Relaxed structures: amorphous Sb30Ga10Se50Te10

A learned potential made each cell by melting and quenching, and DFT then relaxed it at 0 K.

A cell of the glass, with its volume free (10 Ga, 30 Sb, 50 Se and 10 Te atoms), relaxed in r2SCAN+rVV10:
100
Lattice="14.563 0 0 0 14.563 0 0 0 14.563" pbc="T T T"
Sb 5.959 9.964 0.042
Se 7.474 13.953 0.154
Se 10.831 7.774 0.736
Se 3.892 8.059 0.668
Sb 1.458 8.76 0.76
Ga 9.74 14.156 1.022
Se 9.777 2.073 1.14
Se 2.995 0.957 1.215
Se 4.708 11.972 1.152
Se 13.576 0.029 1.512
Sb 5.688 5.22 1.482
Se 12.863 10.758 1.592
Sb 10.111 5.565 2.025
Sb 10.352 10.104 2.005
Se 6.393 2.835 2.367
Ga 1.22 14.436 2.402
Sb 13.145 3.45 2.641
Te 7.018 9.661 2.873
Se 10.19 13.192 3.133
Se 1.407 12.181 3.345
Sb 12.855 12.756 3.26
Sb 4.032 1.595 3.538
Te 1.354 7.069 3.586
Se 12.246 5.623 3.686
Se 3.408 4.124 3.919
Sb 7.01 12.319 3.959
Te 8.221 5.923 4.064
Sb 4.219 9.498 4.064
Se 11.07 8.975 4.25
Se 12.315 1.805 4.391
Sb 0.875 4.392 4.354
Se 1.527 1.082 4.551
Sb 14.453 9.06 5.125
Se 4.948 11.635 5.384
Se 5.116 7.587 5.547
Sb 8.936 8.306 5.533
Se 8.436 1.601 5.738
Sb 2.086 13.284 5.653
Se 8.707 11.766 5.861
Se 2.182 9.961 6.186
Sb 11.827 3.513 6.343
Sb 10.227 14.464 6.609
Se 5.559 3.682 6.841
Se 12.08 10.853 6.827
Te 14.195 13.998 6.882
Te 0.061 3.876 6.967
Se 5.423 14.503 7.144
Se 10.452 6.969 7.187
Se 14.166 7.574 7.16
Ga 3.572 8.171 7.271
Sb 7.036 1.87 7.926
Se 11.662 1.582 8.101
Sb 7.38 12.041 8.111
Sb 14.188 11.545 8.204
Sb 12.066 8.649 8.309
Se 7.111 6.581 8.492
Ga 5.09 5.076 8.72
Te 2.748 6.197 8.663
Se 4.789 9.826 8.666
Se 9.173 13.808 8.896
Se 2.82 1.837 9.234
Ga 4.252 14.394 9.232
Se 8.62 10.098 9.323
Se 2.505 12.735 9.625
Se 10.201 4.304 9.671
Ga 6.717 8.703 9.702
Sb 0.398 0.412 10.21
Se 13.569 6.245 10.18
Ga 3.347 10.604 10.447
Se 1.217 9.392 10.534
Te 12.996 12.636 10.559
Sb 8.229 5.671 10.737
Se 13.226 2.428 11.014
Se 5.426 4.227 10.997
Se 5.67 0.238 11.13
Ga 11.582 5.454 11.245
Te 10.109 7.765 11.305
Se 1.715 4.321 11.449
Sb 3.844 2.197 11.61
Se 9.182 1.817 11.944
Ga 14.31 7.736 11.868
Se 6.236 7.933 11.908
Ga 14.416 10.886 11.935
Se 5.011 11.096 12.131
Sb 8.678 13.764 12.342
Se 1.226 0.515 12.703
Sb 3.464 5.953 12.658
Se 12.84 9.324 12.824
Sb 0.21 2.925 13.07
Sb 11.384 1.998 13.358
Se 11.659 4.655 13.496
Sb 3.768 12.949 13.485
Sb 8.458 8.147 13.565
Te 11.175 13.265 13.598
Se 0.925 6.709 13.738
Se 8.615 10.691 13.709
Te 1.271 11.578 14.051
Sb 7.46 2.36 14.427
Se 7.757 5.067 14.442
Se 3.837 4.156 14.481

A cell of the glass, with its volume free (10 Ga, 30 Sb, 50 Se and 10 Te atoms), relaxed in r2SCAN+rVV10:
100
Lattice="14.4946 0 0 0 14.4946 0 0 0 14.4946" pbc="T T T"
Se 11.553 3.108 0.057
Te 7.231 10.592 0.248
Sb 11.08 6.427 0.475
Se 5.785 6.674 0.472
Se 10.444 12.796 0.736
Se 6.27 14.102 0.73
Se 0.415 0.863 0.976
Se 3.217 3.619 1.122
Te 2.759 12.013 1.298
Ga 9.576 3.069 1.388
Ga 6.864 4.849 1.445
Se 10.752 8.848 1.445
Ga 13.363 2.583 1.583
Ga 6.834 1.68 1.826
Sb 14.46 11.884 1.81
Se 0.04 4.787 1.942
Sb 8.303 8.553 2.121
Te 14.235 9.058 2.081
Sb 8.061 12.808 2.077
Se 9.05 5.239 2.533
Sb 2.531 8.722 2.607
Te 9.084 1.159 3.118
Se 5.792 3.477 3.153
Te 12.622 5.785 3.432
Se 2.977 6.34 3.606
Se 5.692 11.359 3.741
Te 12.451 1.632 3.864
Te 3.961 0.54 3.953
Sb 0.935 0.834 4.16
Sb 3.213 12.196 4.181
Se 0.12 12.611 4.304
Se 8.698 9.736 4.422
Sb 11.197 10.506 4.42
Se 1.248 3.625 4.615
Sb 7.994 4.123 4.916
Se 2.086 9.55 5.097
Se 6.442 6.17 5.304
Sb 13.265 3.892 5.397
Se 10.336 12.697 5.535
Se 6.919 0.214 5.904
Sb 3.026 7.277 5.99
Se 10.158 5.623 6.053
Sb 6.457 11.814 6.213
Se 0.555 6.468 6.572
Se 1.286 0.644 6.841
Sb 4.329 0.745 6.784
Se 4.219 3.559 6.805
Se 10.548 1.75 6.861
Sb 11.823 9.116 6.949
Sb 12.423 13.432 6.883
Se 4.041 12.358 7.049
Sb 7.88 7.516 7.063
Se 5.675 9.141 7.1
Se 13.609 11.035 7.223
Sb 1.722 3.279 7.252
Se 7.499 3.271 7.921
Sb 8.376 0.8 8.066
Sb 10.024 4.023 8.124
Te 9.7 10.199 8.411
Sb 14.344 6.985 9.016
Sb 4.567 10.377 9.249
Se 11.233 13.242 9.211
Se 13.324 4.386 9.436
Se 7.501 6.268 9.38
Se 1.275 9.58 9.35
Sb 4.873 5.97 9.722
Se 6.805 11.609 9.829
Se 2.083 2.095 9.943
Se 11.04 7.039 9.864
Se 0.497 13.267 10.021
Se 5.846 0.9 10.118
Sb 13.586 11.079 10.108
Sb 12.325 0.897 10.284
Se 1.83 6.19 10.52
Ga 0.855 3.997 10.676
Sb 9.296 8.635 10.933
Te 9.891 2.267 10.952
Ga 4.094 2.151 11.276
Te 5.007 8.309 11.336
Sb 11.447 5.207 11.683
Sb 6.143 13.34 11.695
Se 8.845 13.183 11.81
Se 4.961 4.389 11.928
Sb 2.066 9.158 11.894
Se 3.506 11.439 12.001
Se 10.977 10.018 12.363
Sb 1.371 12.918 12.51
Se 12.331 14.183 12.592
Se 14.411 10.743 12.823
Se 0.257 3.482 12.957
Se 3.557 0.763 13.138
Se 9.31 6.281 13.059
Se 13.035 7.061 13.177
Sb 10.015 0.532 13.4
Ga 9.449 11.423 13.5
Ga 0.26 5.641 14.105
Ga 1.981 2.187 14.225
Ga 3.963 5.346 14.17
Se 2.221 6.989 14.217
Se 7.602 3.071 14.391

A cell of the glass, with its volume free (10 Ga, 30 Sb, 50 Se and 10 Te atoms), relaxed in r2SCAN+rVV10:
100
Lattice="14.4708 0 0 0 14.4708 0 0 0 14.4708" pbc="T T T"
Se 2.541 5.8 0.038
Te 9.784 6.226 0.158
Se 9.511 12.691 0.399
Sb 1.34 3.503 0.571
Se 7.816 9.227 0.646
Se 1.201 9.052 1.003
Sb 2.952 11.889 1.192
Sb 8.62 3.257 1.272
Se 13.538 4.641 1.408
Sb 13.12 8.059 1.5
Se 1.568 14.098 1.601
Te 6.17 4.921 1.732
Se 12.467 13.005 1.782
Sb 9.77 10.213 1.988
Se 7.392 1.094 2.205
Sb 10.098 14.448 2.331
Sb 1.92 6.776 2.453
Te 10.338 7.315 2.659
Se 6.524 11.804 2.934
Sb 5.114 2.599 3.125
Se 2.557 4.012 3.083
Se 4.183 7.805 3.147
Se 13.614 1.719 3.18
Se 13.594 9.89 3.382
Sb 4.368 13.088 3.38
Se 9.933 3.697 3.456
Sb 14.37 13.761 3.538
Ga 0.894 2.813 4.445
Se 9.81 13.135 4.603
Te 7.968 9.14 4.772
Ga 7.47 12.637 4.978
Sb 8.476 2.238 5.066
Sb 11.656 10.182 5.1
Se 6.236 3.634 5.229
Ga 3.379 8.65 5.234
Te 2.879 11.388 5.169
Se 2.22 1.066 5.369
Se 14.115 4.585 5.512
Se 1.116 7.973 5.684
Se 11.758 7.701 5.85
Se 5.835 14.22 5.954
Sb 9.218 7.143 6.419
Se 7.551 10.875 6.606
Se 3.351 4.848 6.751
Se 13.345 11.346 6.752
Ga 1.222 5.855 6.85
Se 9.784 3.593 6.996
Se 5.011 8.387 7.009
Sb 4.618 12.38 7.322
Sb 12.651 2.851 7.377
Se 8.62 0.188 7.746
Sb 3.018 1.882 7.721
Sb 11.118 13.938 7.721
Sb 14.144 9.227 8.078
Ga 4.766 6.182 8.169
Se 6.804 4.999 8.453
Sb 11.936 5.472 8.481
Se 2.838 13.816 8.532
Se 0.557 2.072 8.746
Se 9.085 8.317 8.685
Se 1.85 10.566 8.688
Ga 3.796 9.216 8.988
Se 10.606 11.88 9.153
Sb 9.089 2.287 9.349
Te 0.183 6.087 9.394
Te 11.773 1.428 9.831
Ga 8.229 6.379 9.814
Sb 8.249 12.584 10.061
Se 3.621 7.089 10.187
Se 5.515 10.322 10.227
Ga 1.066 3.787 10.423
Se 10.336 5.002 10.514
Se 13.109 9.669 10.541
Se 3.447 3.74 10.589
Sb 13.929 12.118 10.715
Se 5.399 0.407 10.87
Se 9.072 0.149 11.543
Ga 5.423 8.294 11.505
Sb 3.437 12.802 11.744
Ga 3.557 1.735 11.844
Se 1.692 0.27 11.936
Se 8.829 10.709 11.896
Se 7.347 6.962 11.978
Se 12.073 13.03 12.316
Se 7.467 3.389 12.402
Se 14.43 3.117 12.466
Sb 10.984 8.003 12.546
Se 13.334 6.969 12.814
Sb 6.921 0.895 12.945
Sb 1.887 8.602 12.99
Te 1.088 11.451 12.978
Sb 5.348 4.604 13.391
Sb 12.339 4.524 13.564
Se 4.389 8.84 13.648
Sb 7.338 11.459 13.855
Sb 13.215 0.053 14.116
Te 10.959 1.778 14.143
Se 4.27 2.299 14.108
Se 4.482 13.273 14.134
Te 11.832 10.031 14.351

A cell of the glass, with its volume free (10 Ga, 30 Sb, 50 Se and 10 Te atoms), relaxed in r2SCAN+rVV10:
100
Lattice="14.5809 0 0 0 14.5809 0 0 0 14.5809" pbc="T T T"
Ga 5.944 0.434 0.193
Se 13.101 2.523 0.317
Ga 2.083 14.568 0.332
Se 7.401 2.291 0.533
Se 13.384 9.971 0.527
Ga 8.746 6.682 0.714
Ga 4.987 11.624 0.724
Te 10.768 13.502 0.729
Sb 5.388 8.35 0.939
Se 6.868 13.027 1.001
Ga 3.54 3.322 1.232
Se 7.959 8.895 1.431
Se 1.321 4.197 1.468
Se 3.934 0.958 1.574
Sb 13.843 7.64 1.685
Se 0.266 14.33 1.848
Sb 0.938 11.859 2.151
Sb 12.181 3.872 2.323
Sb 11.533 10.435 2.339
Se 10.158 2.283 2.47
Se 4.877 4.706 2.595
Se 4.812 10.23 2.663
Se 8.761 5.588 2.884
Te 1.628 8.433 3.12
Sb 11.583 14.438 3.254
Se 12.014 8.114 3.494
Sb 6.654 3.22 3.744
Sb 7.041 7.409 3.684
Se 13.055 12.005 3.735
Sb 0.687 5.048 3.854
Se 9.327 13.491 4.173
Te 13.596 2.796 4.532
Te 2.663 12.367 4.576
Sb 2.839 1.76 4.875
Se 5.344 1.406 5.231
Se 8.5 8.657 5.424
Sb 0.202 9.382 5.363
Te 2.625 4.431 5.749
Te 6.252 5.26 5.784
Te 4.28 8.35 5.858
Sb 0.459 13.781 5.866
Se 9.078 2.816 6.312
Se 11.092 11.15 6.324
Se 6.737 11.876 6.284
Se 0.074 7.032 6.558
Sb 8.897 5.421 6.675
Sb 9.711 13.288 6.728
Sb 2.548 10.376 6.781
Se 11.964 0.262 7.03
Se 2.112 0.718 7.173
Sb 12.189 7.12 7.172
Sb 6.644 9.398 7.176
Sb 11.493 2.802 7.264
Se 0.003 12.078 7.762
Sb 5.517 13.154 8.298
Sb 11.704 9.987 8.578
Se 7.218 0.533 8.807
Se 2.206 5.606 9.144
Se 8.069 5.989 9.09
Se 14.204 2.481 9.165
Se 9.281 9.24 9.156
Sb 6.055 4.312 9.316
Se 12.68 6.127 9.468
Se 0.852 9.205 9.502
Se 10.38 2.966 9.761
Se 3.592 2.24 9.894
Ga 0.361 6.95 9.985
Se 4.747 8.387 10.049
Se 11.888 12.241 9.98
Sb 0.771 13.367 10.099
Sb 10.43 0.286 10.221
Ga 1.571 3.484 10.152
Se 6.108 11.415 10.161
Se 3.103 12.39 10.173
Sb 8.685 11.582 10.345
Sb 4.195 6.077 10.926
Ga 6.986 0.811 11.169
Sb 12.727 3.173 11.185
Sb 2.753 9.764 11.282
Se 7.337 3.228 11.397
Se 12.396 8.853 11.469
Se 12.386 0.664 12.006
Sb 9.99 7.901 12.05
Ga 3.59 1.704 12.203
Se 0.276 11.8 12.152
Se 8.844 14.279 12.224
Sb 12.284 11.314 12.407
Se 0.835 3.833 12.491
Se 5.166 14.493 12.49
Te 0.029 6.342 12.589
Se 1.443 0.889 12.792
Te 8.949 10.435 12.934
Se 4.06 3.775 13.462
Se 5.16 9.921 13.506
Ga 6.482 3.888 13.627
Se 7.07 6.192 13.608
Te 2.147 7.819 13.554
Se 10.908 6.91 14.316
Sb 10.702 1.591 14.393
Se 2.757 12.281 14.578

A cell of the glass, with its volume free (10 Ga, 30 Sb, 50 Se and 10 Te atoms), relaxed in r2SCAN+rVV10:
100
Lattice="14.5209 0 0 0 14.5209 0 0 0 14.5209" pbc="T T T"
Se 4.274 5.5 0.027
Sb 2.174 14.224 0.28
Se 6.982 8.086 0.779
Sb 6.656 4.742 0.95
Se 0.713 5.438 0.916
Se 0.959 12.037 0.987
Sb 12.733 4.089 1.102
Se 9.872 3.212 1.598
Sb 12.345 11.533 1.703
Te 9.536 11.627 1.681
Sb 6.049 13.765 1.789
Se 0.424 1.142 1.875
Se 3.434 8.493 1.98
Sb 3.296 11.06 2.309
Se 3.692 0.251 2.375
Sb 11.293 0.976 2.414
Sb 12.305 8.26 2.709
Sb 3.283 3.516 3.046
Se 9.174 14.151 2.985
Ga 0.459 6.366 3.153
Se 6.081 11.431 3.179
Se 5.802 4.028 3.335
Te 8.951 6.527 3.287
Se 0.32 8.838 3.466
Sb 0.551 13.705 3.616
Se 12.527 13.134 3.727
Se 12.725 5.853 3.82
Se 2.496 5.835 4.306
Sb 6.419 7.118 4.389
Se 11.463 2.351 4.648
Se 6.06 0.307 4.73
Sb 14.09 2.617 4.75
Te 11.365 9.525 4.992
Te 3.192 2.305 5.591
Sb 5.801 12.374 5.622
Se 3.221 12.845 5.645
Sb 9.315 4.918 5.651
Ga 13.855 9.196 5.718
Se 7.146 9.231 5.827
Se 14.372 0.371 5.92
Sb 8.357 0.899 5.866
Te 9.381 12.84 6.304
Ga 2.034 4.517 6.377
Se 6.916 5.617 6.499
Se 3.239 9.085 6.703
Se 14.509 11.339 6.726
Se 14.198 4.198 6.868
Se 10.912 6.412 7.038
Ga 2.398 11.316 7.288
Se 14.148 7.823 7.797
Sb 5.692 8.529 7.838
Se 3.244 5.625 8.075
Sb 5.37 2.934 8.201
Se 11.021 10.034 8.189
Se 7.319 1.176 8.319
Ga 2.038 7.699 8.384
Ga 13.402 10.111 8.633
Sb 4.753 13.608 8.737
Sb 0.24 1.93 8.812
Sb 9.12 7.063 8.804
Se 6.541 10.744 8.842
Se 3.448 1.323 8.969
Se 12.337 13.365 9.02
Sb 9.979 12.326 9.083
Se 8.829 4.54 9.289
Se 12.288 2.63 9.389
Se 2.741 12.118 9.501
Se 1.033 3.963 10.328
Se 10.745 7.69 10.799
Se 14.049 10.824 10.761
Se 5.641 3.161 10.942
Te 2.712 8.17 10.852
Sb 12.132 0.554 10.979
Se 0.511 0.343 11.077
Se 9.412 0.27 11.084
Ga 7.309 4.928 11.083
Sb 5.4 10.763 11.194
Se 6.357 7.132 11.285
Te 5.85 13.551 11.359
Se 14.049 6.472 11.675
Sb 3.378 4.519 11.759
Sb 11.532 5.377 11.792
Ga 0.366 8.872 11.768
Ga 0.559 2.462 12.223
Se 7.718 10.559 12.42
Sb 11.025 11.164 12.367
Sb 8.277 8.081 12.93
Se 8.785 4.814 13.025
Se 12.899 2.792 13.309
Sb 9.54 13.434 13.371
Se 2.553 2.782 13.502
Sb 9.112 2.292 13.774
Te 12.483 13.261 13.827
Ga 13.968 6.979 14.031
Se 0.185 9.181 14.148
Te 6.339 2.083 14.347
Sb 4.638 8.101 14.251
Se 11.627 6.246 14.441
Se 10.468 9.647 14.413
Te 4.468 12.028 14.441

A cell of the glass, with its volume free (10 Ga, 30 Sb, 50 Se and 10 Te atoms), relaxed in r2SCAN+rVV10:
100
Lattice="14.4741 0 0 0 14.4741 0 0 0 14.4741" pbc="T T T"
Ga 4.749 7.748 0.01
Sb 7.094 12.559 0.011
Se 12.675 12.548 0.084
Se 0.023 3.566 0.295
Sb 8.728 6.534 0.256
Se 2.782 6.561 0.547
Sb 11.181 9.634 0.594
Te 5.397 0.25 0.712
Se 1.251 0.125 0.785
Se 4.898 9.946 1.041
Se 8.269 3.059 1.499
Se 6.28 6.417 1.473
Ga 10.951 13.439 1.493
Sb 0.049 11.698 1.848
Se 11.959 1.153 2.048
Se 13.436 9.271 2
Se 11.671 4.888 2.211
Se 3.15 3.006 2.378
Ga 10.292 2.946 2.684
Ga 13.893 4.083 2.656
Te 9.83 8.251 2.716
Sb 6.37 8.745 2.816
Se 0.606 6.015 3.218
Sb 1.91 1.035 3.343
Se 6.755 12.139 3.319
Sb 4.727 13.712 3.269
Te 2.954 11.413 3.407
Se 10.305 12.265 3.412
Sb 12.144 7.089 4.036
Sb 8.497 14.064 4.046
Se 13.66 12.591 4.212
Sb 3.886 8.096 4.317
Te 13.897 2.125 4.459
Se 7.777 5.344 4.747
Se 4.253 5.599 4.776
Se 10.144 2.164 4.938
Ga 1.909 5.419 5.125
Se 6.082 1.709 5.314
Sb 0.497 9.117 5.371
Sb 1.472 12.777 5.454
Ga 8.005 3.12 5.657
Te 1.705 2.846 5.92
Se 8.757 8.825 6.025
Se 12.375 9.143 6.082
Te 11.57 5.369 6.351
Sb 6.345 10.549 6.442
Se 8.493 13.31 6.558
Se 4.494 8.799 6.753
Se 4.652 12.8 6.759
Se 1.143 7.062 6.855
Ga 6.425 0.018 6.985
Sb 8.687 6.31 6.952
Se 1.173 10.839 7.145
Te 12.233 12.807 7.768
Se 8.671 3.445 7.998
Se 4.538 3.86 7.953
Sb 10.664 0.672 8.125
Sb 12.714 7.357 8.084
Sb 9.571 10.165 8.259
Se 1.831 13.944 8.848
Te 0.991 4.31 8.923
Se 7.065 10.492 8.957
Se 6.463 6.591 9.06
Se 6.061 0.947 9.214
Sb 3.715 6.041 9.262
Se 12.618 1.936 9.417
Se 10.327 7.835 9.434
Sb 4.169 12.89 9.495
Sb 6.644 3.937 9.655
Sb 2.927 2.458 9.912
Se 3.26 10.434 9.898
Se 13.484 10.031 10.249
Sb 12.238 12.312 10.536
Se 9.853 0.198 10.576
Sb 10.833 3.291 10.687
Se 12.297 5.52 10.74
Ga 7.486 0.205 11.03
Se 10.028 11.029 11.207
Se 1.104 7.487 11.271
Ga 11.508 9.13 11.282
Sb 1.022 13.635 11.315
Sb 0.307 5.056 11.528
Sb 7.477 7.956 11.485
Te 3.924 4.503 11.676
Se 0.813 1.722 11.827
Se 6.795 12.514 11.901
Se 4.876 7.907 12.083
Se 7.946 5.571 12.31
Sb 4.013 10.756 12.342
Se 3.409 13.519 12.277
Se 7.1 2.036 12.533
Se 11.103 2.996 13.331
Se 11.801 7.814 13.271
Te 1.428 10.493 13.565
Sb 0.776 7.781 13.896
Ga 8.955 1.921 14
Se 8.248 8.964 13.968
Sb 13.217 1.275 14.129
Se 9.392 13.953 14.151
Sb 2.399 2.313 14.382
